Relaxed structures from a DFT study of EtNH2 adsorbed on TiN(111), with a full layer of NH in the places of the next N

They can include metastable forms and reference structures, such as a clean host or a free molecule. Learned potentials proposed many of the starting structures, and made any amorphous part.

A slab (C2H19N49O12Ti48), relaxed in r2SCAN+rVV10 with the first 48 atoms held:
130
Lattice="10.3475 0 0 -5.1737 8.9612 0 0 0 31" pbc="T T F"
O 1.725 0 5
O 6.898 0 5
O -0.862 1.494 5
O 4.311 1.494 5
O 1.725 2.987 5
O 6.898 2.987 5
O -0.862 4.481 5
O 4.311 4.481 5
O -3.449 5.974 5
O 1.725 5.974 5
O -0.862 7.468 5
O 4.311 7.468 5
Ti 3.449 0 5.95
Ti 8.623 0 5.95
Ti 0.862 1.494 5.95
Ti 6.036 1.494 5.95
Ti -1.725 2.987 5.95
Ti 3.449 2.987 5.95
Ti 0.862 4.481 5.95
Ti 6.036 4.481 5.95
Ti -1.725 5.974 5.95
Ti 3.449 5.974 5.95
Ti -4.311 7.468 5.95
Ti 0.862 7.468 5.95
N 0 0 7.17
N 5.174 0 7.17
N 2.587 1.494 7.17
N 7.761 1.494 7.17
N 0 2.987 7.17
N 5.174 2.987 7.17
N -2.587 4.481 7.17
N 2.587 4.481 7.17
N 0 5.974 7.17
N 5.174 5.974 7.17
N -2.587 7.468 7.17
N 2.587 7.468 7.17
Ti 1.725 0 8.389
Ti 6.898 0 8.389
Ti -0.862 1.494 8.389
Ti 4.311 1.494 8.389
Ti 1.725 2.987 8.389
Ti 6.898 2.987 8.389
Ti -0.862 4.481 8.389
Ti 4.311 4.481 8.389
Ti -3.449 5.974 8.389
Ti 1.725 5.974 8.389
Ti -0.862 7.468 8.389
Ti 4.311 7.468 8.389
N 3.45 0.001 9.611
N 8.622 0.001 9.61
N 0.863 1.494 9.611
N 6.035 1.494 9.612
N -1.725 2.987 9.61
N 3.449 2.987 9.612
N 0.863 4.481 9.611
N 6.035 4.48 9.611
N -1.724 5.974 9.609
N 3.449 5.974 9.611
N -4.311 7.468 9.609
N 0.862 7.468 9.61
Ti 5.174 0.002 10.838
Ti 2.588 1.496 10.84
Ti 7.763 1.495 10.834
Ti 0 2.988 10.835
Ti 5.173 2.986 10.841
Ti -2.585 4.482 10.832
Ti 2.587 4.482 10.839
Ti 0 5.976 10.832
Ti 5.175 5.978 10.833
Ti -2.589 7.465 10.831
Ti 2.586 7.47 10.833
Ti 5.172 8.96 10.831
N 9.484 1.494 12.049
N -3.448 5.977 12.05
N -0.863 7.467 12.048
N -3.451 8.959 12.046
N 6.898 0.002 12.052
N 4.311 1.496 12.061
N 1.726 2.989 12.056
N 6.899 2.986 12.05
N -0.862 4.482 12.051
N 4.309 4.479 12.053
N 1.724 5.974 12.05
N 4.312 7.469 12.05
Ti 3.456 0.002 13.278
Ti 8.624 0.004 13.283
Ti 0.855 1.501 13.273
Ti 6.036 1.493 13.294
Ti 3.448 2.987 13.312
Ti 8.616 2.994 13.282
Ti 0.863 4.482 13.287
Ti 6.04 4.492 13.272
Ti -1.721 5.981 13.284
Ti 3.457 5.978 13.28
Ti -4.306 7.478 13.286
Ti 0.871 7.465 13.28
N 0.002 0.005 14.356
N 2.581 1.486 14.354
N 7.76 1.496 14.359
N -0.004 2.987 14.353
N 5.179 2.995 14.356
N -2.589 4.483 14.354
N 2.588 4.486 14.359
N 0.001 5.976 14.357
N 5.176 5.976 14.354
N -2.585 7.472 14.357
N 2.589 7.467 14.355
N 0.001 8.957 14.357
H 2.443 1.348 15.349
H 7.771 1.481 15.374
H -0.044 2.975 15.367
H 5.257 3.066 15.364
H -2.591 4.487 15.369
H 2.584 4.528 15.372
H -0.008 5.965 15.372
H 5.178 5.975 15.368
H -2.58 7.474 15.372
H 2.586 7.456 15.369
H -0.005 8.859 15.367
H 5.166 8.955 15.371
H 4.159 1.645 16.246
H 1.866 2.916 16.606
H 4.122 3.83 17.218
N 4.218 1.679 17.261
H 5.201 1.588 17.49
C 2.185 3.002 17.648
C 3.701 2.959 17.751
H 1.793 3.944 18.039
H 1.743 2.177 18.21
H 3.997 3.06 18.798

A slab (C2H19N49O12Ti48), relaxed in r2SCAN+rVV10 with the first 48 atoms held:
130
Lattice="10.3475 0 0 -5.1737 8.9612 0 0 0 31" pbc="T T F"
O 1.725 0 5
O 6.898 0 5
O -0.862 1.494 5
O 4.311 1.494 5
O 1.725 2.987 5
O 6.898 2.987 5
O -0.862 4.481 5
O 4.311 4.481 5
O -3.449 5.974 5
O 1.725 5.974 5
O -0.862 7.468 5
O 4.311 7.468 5
Ti 3.449 0 5.95
Ti 8.623 0 5.95
Ti 0.862 1.494 5.95
Ti 6.036 1.494 5.95
Ti -1.725 2.987 5.95
Ti 3.449 2.987 5.95
Ti 0.862 4.481 5.95
Ti 6.036 4.481 5.95
Ti -1.725 5.974 5.95
Ti 3.449 5.974 5.95
Ti -4.311 7.468 5.95
Ti 0.862 7.468 5.95
N 0 0 7.17
N 5.174 0 7.17
N 2.587 1.494 7.17
N 7.761 1.494 7.17
N 0 2.987 7.17
N 5.174 2.987 7.17
N -2.587 4.481 7.17
N 2.587 4.481 7.17
N 0 5.974 7.17
N 5.174 5.974 7.17
N -2.587 7.468 7.17
N 2.587 7.468 7.17
Ti 1.725 0 8.389
Ti 6.898 0 8.389
Ti -0.862 1.494 8.389
Ti 4.311 1.494 8.389
Ti 1.725 2.987 8.389
Ti 6.898 2.987 8.389
Ti -0.862 4.481 8.389
Ti 4.311 4.481 8.389
Ti -3.449 5.974 8.389
Ti 1.725 5.974 8.389
Ti -0.862 7.468 8.389
Ti 4.311 7.468 8.389
N 3.45 0 9.61
N 8.623 0.001 9.611
N 0.862 1.494 9.611
N 6.037 1.494 9.611
N -1.724 2.988 9.612
N 3.449 2.987 9.61
N 0.862 4.481 9.612
N 6.036 4.481 9.611
N -1.724 5.974 9.611
N 3.448 5.974 9.61
N -4.311 7.468 9.609
N 0.862 7.467 9.611
Ti 5.175 0.001 10.833
Ti 2.588 1.494 10.832
Ti 7.761 1.494 10.836
Ti -0.001 2.989 10.84
Ti 5.173 2.987 10.834
Ti -2.585 4.48 10.839
Ti 2.59 4.48 10.835
Ti 0 5.973 10.839
Ti 5.173 5.977 10.832
Ti -2.589 7.471 10.833
Ti 2.587 7.469 10.833
Ti -5.173 8.96 10.833
N 4.31 4.481 12.049
N -3.449 5.977 12.048
N -0.862 7.469 12.049
N 1.725 -0.001 12.05
N 6.899 0.001 12.051
N 4.312 1.494 12.052
N 9.483 1.494 12.052
N 1.725 2.989 12.052
N 6.9 2.985 12.053
N -0.862 4.479 12.061
N 1.725 5.974 12.052
N 4.312 7.468 12.051
Ti 3.455 0.002 13.281
Ti 8.63 0.004 13.282
Ti 0.869 1.49 13.27
Ti 6.039 1.502 13.289
Ti -1.722 2.994 13.303
Ti 3.446 2.99 13.286
Ti 0.861 4.488 13.297
Ti 6.029 4.485 13.267
Ti -1.718 5.98 13.286
Ti 3.449 5.979 13.282
Ti -4.307 7.467 13.288
Ti 0.869 7.476 13.282
N -2.59 4.486 14.349
N 0.003 0.002 14.355
N 5.175 0.002 14.356
N 2.586 1.494 14.355
N 7.762 1.494 14.362
N 0.003 2.985 14.362
N 5.174 2.991 14.355
N 2.588 4.482 14.36
N 0.005 5.986 14.351
N 5.176 5.972 14.356
N -2.585 7.467 14.359
N 2.589 7.47 14.355
H 7.592 4.519 15.346
H 7.763 1.439 15.374
H 2.588 1.471 15.369
H 0.068 2.848 15.365
H 5.151 2.985 15.37
H 2.577 4.485 15.374
H -0.002 6.021 15.368
H 5.152 5.961 15.37
H -2.566 7.466 15.373
H 2.571 7.453 15.369
H -0.005 8.939 15.37
H 5.174 8.943 15.369
H -0.904 4.423 16.255
H 7.284 3.105 16.887
N -0.837 4.783 17.204
H -2.748 5.584 17.227
H -0.258 4.131 17.724
C -2.166 4.857 17.805
C 7.421 3.535 17.883
H 6.433 3.668 18.333
H 7.972 2.808 18.486
H -2.063 5.284 18.807

A slab (C2H19N49O12Ti48), relaxed in r2SCAN+rVV10 with the first 48 atoms held:
130
Lattice="10.3475 0 0 -5.1737 8.9612 0 0 0 31" pbc="T T F"
O 1.725 0 5
O 6.898 0 5
O -0.862 1.494 5
O 4.311 1.494 5
O 1.725 2.987 5
O 6.898 2.987 5
O -0.862 4.481 5
O 4.311 4.481 5
O -3.449 5.974 5
O 1.725 5.974 5
O -0.862 7.468 5
O 4.311 7.468 5
Ti 3.449 0 5.95
Ti 8.623 0 5.95
Ti 0.862 1.494 5.95
Ti 6.036 1.494 5.95
Ti -1.725 2.987 5.95
Ti 3.449 2.987 5.95
Ti 0.862 4.481 5.95
Ti 6.036 4.481 5.95
Ti -1.725 5.974 5.95
Ti 3.449 5.974 5.95
Ti -4.311 7.468 5.95
Ti 0.862 7.468 5.95
N 0 0 7.17
N 5.174 0 7.17
N 2.587 1.494 7.17
N 7.761 1.494 7.17
N 0 2.987 7.17
N 5.174 2.987 7.17
N -2.587 4.481 7.17
N 2.587 4.481 7.17
N 0 5.974 7.17
N 5.174 5.974 7.17
N -2.587 7.468 7.17
N 2.587 7.468 7.17
Ti 1.725 0 8.389
Ti 6.898 0 8.389
Ti -0.862 1.494 8.389
Ti 4.311 1.494 8.389
Ti 1.725 2.987 8.389
Ti 6.898 2.987 8.389
Ti -0.862 4.481 8.389
Ti 4.311 4.481 8.389
Ti -3.449 5.974 8.389
Ti 1.725 5.974 8.389
Ti -0.862 7.468 8.389
Ti 4.311 7.468 8.389
N 3.449 0 9.61
N 8.623 0.001 9.61
N 0.862 1.494 9.61
N 6.036 1.494 9.611
N -1.725 2.987 9.611
N 3.45 2.987 9.61
N 0.862 4.481 9.609
N 6.036 4.481 9.612
N -1.725 5.974 9.611
N 3.45 5.975 9.61
N -4.311 7.467 9.611
N 0.863 7.469 9.61
Ti 0 0.002 10.833
Ti 5.173 0 10.835
Ti 2.586 1.492 10.832
Ti 7.76 1.494 10.839
Ti 0.003 2.989 10.832
Ti 5.175 2.988 10.838
Ti 2.587 4.482 10.832
Ti 7.758 4.481 10.84
Ti 0.002 5.975 10.832
Ti 5.174 5.975 10.837
Ti -2.587 7.469 10.836
Ti 2.588 7.469 10.833
N -0.861 1.493 12.05
N 4.312 1.492 12.049
N 1.723 2.988 12.049
N -0.86 4.481 12.049
N 1.725 0 12.052
N 6.898 0.001 12.052
N 6.896 2.989 12.059
N 4.314 4.482 12.051
N 1.724 5.974 12.05
N 6.896 5.973 12.056
N -0.862 7.469 12.05
N 4.312 7.468 12.051
Ti 3.452 0.01 13.285
Ti 0.863 1.495 13.283
Ti 6.041 1.5 13.292
Ti -1.721 2.988 13.281
Ti 3.443 2.993 13.268
Ti 0.861 4.485 13.287
Ti 6.039 4.483 13.305
Ti -1.719 5.984 13.279
Ti 3.448 5.974 13.28
Ti -4.307 7.468 13.286
Ti 0.866 7.474 13.281
Ti 3.454 8.959 13.284
N 0.001 -0.001 14.357
N 5.174 0.003 14.359
N 2.588 1.497 14.354
N 7.766 1.491 14.353
N -0.001 2.988 14.357
N 5.168 2.987 14.359
N -2.577 4.483 14.351
N 2.586 4.48 14.353
N -0.001 5.976 14.356
N 5.173 5.974 14.364
N -2.584 7.471 14.355
N 2.589 7.467 14.355
H 2.577 1.496 15.369
H 7.788 1.471 15.366
H 5.009 2.919 15.358
H 0.004 2.975 15.372
H -2.492 4.498 15.361
H 2.595 4.467 15.367
H 0.006 5.971 15.37
H 5.101 6.013 15.376
H -2.586 7.469 15.369
H 2.579 7.454 15.37
H -0.013 8.926 15.373
H 5.169 8.955 15.372
H 6.113 4.261 16.358
H 6.063 1.668 16.718
H 8.058 3.123 17.183
N 6.271 4.312 17.361
H 6.724 5.203 17.529
C 6.385 1.893 17.739
C 7.138 3.211 17.787
H 7.017 1.068 18.077
H 5.498 1.939 18.372
H 7.456 3.413 18.813

A slab (C2H19N49O12Ti48), relaxed in rev-vdW-DF2 with the first 48 atoms held:
130
Lattice="10.362 0 0 -5.181 8.9737 0 0 0 31.0434" pbc="T T F"
O 1.727 0 5.007
O 6.908 0 5.007
O -0.863 1.496 5.007
O 4.317 1.496 5.007
O 1.727 2.991 5.007
O 6.908 2.991 5.007
O -0.863 4.487 5.007
O 4.317 4.487 5.007
O -3.454 5.982 5.007
O 1.727 5.982 5.007
O -0.863 7.479 5.007
O 4.317 7.479 5.007
Ti 3.454 0 5.958
Ti 8.635 0 5.958
Ti 0.863 1.496 5.958
Ti 6.045 1.496 5.958
Ti -1.727 2.991 5.958
Ti 3.454 2.991 5.958
Ti 0.863 4.487 5.958
Ti 6.045 4.487 5.958
Ti -1.727 5.982 5.958
Ti 3.454 5.982 5.958
Ti -4.317 7.479 5.958
Ti 0.863 7.479 5.958
N 0 0 7.18
N 5.181 0 7.18
N 2.591 1.496 7.18
N 7.772 1.496 7.18
N 0 2.991 7.18
N 5.181 2.991 7.18
N -2.591 4.487 7.18
N 2.591 4.487 7.18
N 0 5.982 7.18
N 5.181 5.982 7.18
N -2.591 7.479 7.18
N 2.591 7.479 7.18
Ti 1.727 0 8.401
Ti 6.908 0 8.401
Ti -0.863 1.496 8.401
Ti 4.317 1.496 8.401
Ti 1.727 2.991 8.401
Ti 6.908 2.991 8.401
Ti -0.863 4.487 8.401
Ti 4.317 4.487 8.401
Ti -3.454 5.982 8.401
Ti 1.727 5.982 8.401
Ti -0.863 7.479 8.401
Ti 4.317 7.479 8.401
N 3.455 0.001 9.625
N 8.635 0 9.623
N 0.865 1.496 9.624
N 6.044 1.496 9.624
N -1.726 2.991 9.622
N 3.454 2.991 9.624
N 0.864 4.487 9.623
N 6.045 4.488 9.622
N -1.726 5.984 9.624
N 3.453 5.984 9.623
N -4.317 7.479 9.624
N 0.863 7.479 9.624
Ti 7.776 1.497 10.848
Ti 0 2.993 10.848
Ti 5.182 2.995 10.849
Ti 2.59 4.49 10.85
Ti 7.771 4.484 10.846
Ti 5.18 5.983 10.847
Ti 0 0.001 10.851
Ti 5.181 0.001 10.856
Ti 2.592 1.497 10.856
Ti 0.002 5.985 10.852
Ti -2.588 7.481 10.854
Ti 2.592 7.48 10.85
N 1.73 0.001 12.072
N 6.909 -0.001 12.067
N -0.864 1.497 12.067
N 4.316 1.494 12.072
N 1.727 2.992 12.067
N 6.91 2.993 12.065
N -0.863 4.486 12.063
N 4.318 4.488 12.066
N 1.728 5.984 12.069
N 6.906 5.982 12.061
N -0.862 7.482 12.074
N 4.317 7.479 12.066
Ti 8.628 0.006 13.301
Ti 0.861 1.497 13.298
Ti 6.046 1.507 13.286
Ti -1.726 2.998 13.299
Ti 3.461 2.995 13.298
Ti 0.87 4.483 13.296
Ti 6.051 4.497 13.297
Ti -1.722 5.983 13.286
Ti 3.456 5.986 13.298
Ti -4.321 7.484 13.295
Ti 0.863 7.473 13.308
Ti -1.728 8.971 13.331
N 5.184 0.001 14.387
N 10.358 0.002 14.38
N 2.59 1.5 14.383
N 7.767 1.497 14.382
N 0.001 2.993 14.383
N 5.183 2.993 14.379
N -2.589 4.492 14.381
N 2.593 4.486 14.382
N -0.001 5.978 14.381
N 5.184 5.985 14.382
N -2.599 7.472 14.377
N 2.589 7.48 14.386
H 5.316 0.091 15.397
H 2.563 1.54 15.404
H 7.77 1.507 15.406
H -0.012 2.986 15.407
H 5.2 3.023 15.402
H -2.583 4.513 15.405
H 2.591 4.482 15.406
H -0.029 5.902 15.401
H 5.186 5.978 15.406
H -2.643 7.322 15.39
H 2.6 7.465 15.41
H 5.166 8.958 15.404
H -0.948 7.77 16.454
H 4.348 1.39 16.933
H 2.235 0.02 17.007
N -1.418 7.624 17.354
C -2.149 8.831 17.753
C 3.872 1.13 17.892
H -0.694 7.399 18.041
H 3.251 1.987 18.203
H 4.666 0.997 18.643
H -2.659 8.616 18.706

A slab (C2H19N49O12Ti48), relaxed in vdW-DF2 with the first 48 atoms held:
130
Lattice="10.6041 0 0 -5.3021 9.1834 0 0 0 31.7688" pbc="T T F"
O 1.768 0 5.124
O 7.069 0 5.124
O -0.883 1.531 5.124
O 4.418 1.531 5.124
O 1.768 3.061 5.124
O 7.069 3.061 5.124
O -0.883 4.592 5.124
O 4.418 4.592 5.124
O -3.535 6.122 5.124
O 1.768 6.122 5.124
O -0.883 7.653 5.124
O 4.418 7.653 5.124
Ti 3.534 0 6.098
Ti 8.837 0 6.098
Ti 0.883 1.531 6.098
Ti 6.186 1.531 6.098
Ti -1.768 3.061 6.098
Ti 3.534 3.061 6.098
Ti 0.883 4.592 6.098
Ti 6.186 4.592 6.098
Ti -1.768 6.122 6.098
Ti 3.534 6.122 6.098
Ti -4.418 7.653 6.098
Ti 0.883 7.653 6.098
N 0 0 7.348
N 5.302 0 7.348
N 2.651 1.531 7.348
N 7.953 1.531 7.348
N 0 3.061 7.348
N 5.302 3.061 7.348
N -2.651 4.592 7.348
N 2.651 4.592 7.348
N 0 6.122 7.348
N 5.302 6.122 7.348
N -2.651 7.653 7.348
N 2.651 7.653 7.348
Ti 1.768 0 8.597
Ti 7.069 0 8.597
Ti -0.883 1.531 8.597
Ti 4.418 1.531 8.597
Ti 1.768 3.061 8.597
Ti 7.069 3.061 8.597
Ti -0.883 4.592 8.597
Ti 4.418 4.592 8.597
Ti -3.535 6.122 8.597
Ti 1.768 6.122 8.597
Ti -0.883 7.653 8.597
Ti 4.418 7.653 8.597
N 3.535 0.001 9.849
N 8.837 0 9.847
N 0.885 1.531 9.848
N 6.185 1.53 9.848
N -1.767 3.061 9.846
N 3.535 3.061 9.848
N 0.884 4.592 9.847
N 6.186 4.593 9.846
N -1.767 6.123 9.847
N 3.534 6.123 9.847
N -4.418 7.654 9.847
N 0.883 7.654 9.848
Ti 0 0 11.103
Ti 5.302 0.001 11.108
Ti 2.653 1.532 11.108
Ti 7.958 1.532 11.101
Ti 0 3.064 11.101
Ti 5.303 3.065 11.101
Ti 2.65 4.594 11.102
Ti 7.952 4.589 11.099
Ti 0.002 6.124 11.104
Ti 5.302 6.122 11.1
Ti -2.649 7.656 11.106
Ti 2.653 7.655 11.103
N 1.769 0 12.35
N 7.071 -0.001 12.345
N -0.884 1.531 12.346
N 4.417 1.53 12.349
N 1.767 3.062 12.345
N 7.071 3.063 12.344
N -0.884 4.591 12.343
N 4.419 4.593 12.345
N 1.768 6.123 12.347
N 7.068 6.121 12.341
N 4.418 7.653 12.345
N -0.883 7.655 12.351
Ti 8.831 0.006 13.617
Ti 0.882 1.532 13.611
Ti 6.187 1.54 13.601
Ti -1.766 3.067 13.616
Ti 3.542 3.065 13.613
Ti 0.891 4.589 13.614
Ti 6.192 4.601 13.615
Ti -1.763 6.124 13.602
Ti 3.538 6.126 13.613
Ti 0.884 7.649 13.62
Ti -4.42 7.659 13.612
Ti -1.769 9.181 13.64
N 5.305 0.001 14.697
N 10.602 0.001 14.694
N 2.651 1.534 14.694
N 7.95 1.532 14.695
N 0.001 3.062 14.696
N 5.304 3.063 14.692
N -2.65 4.595 14.694
N 2.653 4.59 14.695
N 0 6.119 14.694
N 5.304 6.124 14.695
N -2.657 7.647 14.691
N 2.65 7.654 14.698
H 5.391 0.058 15.71
H 7.948 1.538 15.714
H 2.629 1.569 15.712
H -0.008 3.058 15.716
H 5.313 3.078 15.712
H -2.646 4.614 15.714
H 2.654 4.589 15.715
H -0.021 6.07 15.713
H 5.308 6.12 15.715
H -2.69 7.541 15.704
H 2.659 7.644 15.718
H 5.293 9.174 15.713
H -0.958 7.954 16.985
H 2.352 0.093 17.39
H 4.518 1.393 17.367
N -1.49 7.854 17.849
C -2.2 9.117 18.172
C 3.988 1.19 18.303
H 3.383 2.071 18.543
H -0.822 7.625 18.583
H 4.731 1.063 19.095
H -2.748 8.953 19.103
